Relaxed surfaces of Tm3Bi13O24 (P1)

Miller indices refer to the conventional cell with roughly a = 11.6 Å, b = 8.1 Å, c = 7.5 Å, alpha = 90.0°, beta = 113.0°, gamma = 90.0°. A slab's termination, or an adsorbate's site, needn't be the most stable one. Unless it was free, the lattice is the bulk crystal's, which may come from another functional.

A (101) slab (39 Bi, 72 O and 9 Tm atoms), relaxed in r2SCAN with the first 40 atoms held:
120
Lattice="8.1095 0 0 0.1472 15.8627 0 0 0 29.1514" pbc="T T F"
Bi 1.617 6.097 12.644
O 1.766 8.247 12.586
O 2.184 0.565 12.782
Bi 2.623 13.986 12.873
O 0.303 3.694 13.013
O 3.854 12.007 12.967
Bi 4.285 1.222 13.115
O 3.625 3.32 13.197
Bi 7.832 9.216 13.184
O 0.599 11.169 13.298
O 4.571 7.281 13.496
O 7.736 15.161 13.538
Tm 0.224 1.375 13.582
Bi 3.778 9.262 13.563
O 7.964 6.454 13.769
O 4.425 14.569 13.775
Bi 6.621 4.401 13.905
O 5.804 10.187 14.012
Bi 5.675 12.369 14.036
O 6.379 2.217 14.234
O 1.982 13.819 15.149
Bi 2.55 3.495 15.155
O 2.46 5.628 15.175
Bi 1.618 11.49 15.328
O 3.812 1.038 15.523
O 0.363 9.497 15.493
O 0.49 0.756 15.713
Bi 4.485 6.588 15.652
O 3.638 8.555 15.738
Tm 8.033 14.53 15.684
O 4.544 12.517 15.853
O 7.664 4.763 15.956
Bi 0.44 6.707 15.997
Tm 3.973 14.633 15.972
O 4.382 3.758 16.199
O 7.968 12.234 16.245
Bi 5.614 1.774 16.387
O 6.52 7.645 16.52
O 6.069 15.237 16.483
Bi 6.664 9.788 16.565
Bi 2.179 11.466 7.978
Bi 1.87 3.528 8.146
O 2.142 5.656 8.128
Bi 4.311 6.305 8.234
O 1.95 13.571 8.213
Bi 7.999 14.678 8.279
O 3.726 8.309 8.352
O 4.291 12.05 8.444
Bi 4.074 14.334 8.439
O 0.454 0.745 8.465
O 0.562 8.536 8.509
O 3.399 0.742 8.591
O 7.935 4.211 8.738
O 4.07 3.701 8.819
O 8.159 11.557 8.814
Bi 5.198 1.735 8.856
Tm 0.2 6.352 8.897
Bi 7.013 9.651 8.919
O 6.283 7.109 9.218
O 6.058 15.308 9.226
O 2.483 10.771 10.017
Bi 2.614 8.571 10.125
Bi 1.588 0.762 10.319
O 1.842 3.067 10.284
O 3.931 6.141 10.421
O 0.329 14.534 10.399
Bi 4.569 11.745 10.648
O 3.814 13.812 10.561
O 4.796 1.954 10.912
Tm 7.801 3.649 10.855
O 0.407 5.874 10.914
Tm 3.914 3.929 11.027
O 7.518 10.013 10.982
Bi 0.392 11.981 11.049
O 4.441 8.945 11.272
O 7.839 1.436 11.362
Bi 5.696 6.996 11.394
O 6.537 12.839 11.488
Bi 6.669 15.076 11.533
O 5.944 4.605 11.58
O 1.73 3.052 17.566
Bi 1.606 0.806 17.659
O 2.332 11.28 17.688
Bi 2.599 8.785 17.87
O 0.464 14.495 17.903
O 3.784 6.834 17.953
Bi 4.428 11.911 18.049
Bi 7.877 3.91 18.106
O 3.581 13.991 18.117
O 0.766 5.851 18.252
O 7.796 10.085 18.364
Tm 0.453 12.259 18.415
Bi 3.702 4.088 18.579
O 4.456 9.501 18.633
O 4.425 2.007 18.674
O 8.026 1.43 18.837
Bi 6.676 15.17 18.936
Bi 5.646 7.264 19.112
O 6.526 12.984 19.087
O 5.756 4.99 19.197
O 2.24 0.513 20.001
O 2.072 9.072 20.133
Bi 3.032 14.116 20.191
Bi 1.229 6.174 20.314
O 0.093 4.341 20.441
Tm 8.098 9.587 20.381
O 4.131 12.029 20.366
O 0.333 11.755 20.556
O 4.827 15.036 20.605
O 7.749 7.402 20.65
Tm 4.084 9.67 20.726
Bi 4.188 1.479 20.792
O 3.919 3.751 20.783
O 7.794 15.233 20.819
O 4.613 7.629 20.851
Bi 0.301 1.269 20.951
O 6.326 2.283 21.01
Bi 6.047 4.369 21.242
O 6.159 10.292 21.22
Bi 6.442 12.4 21.167
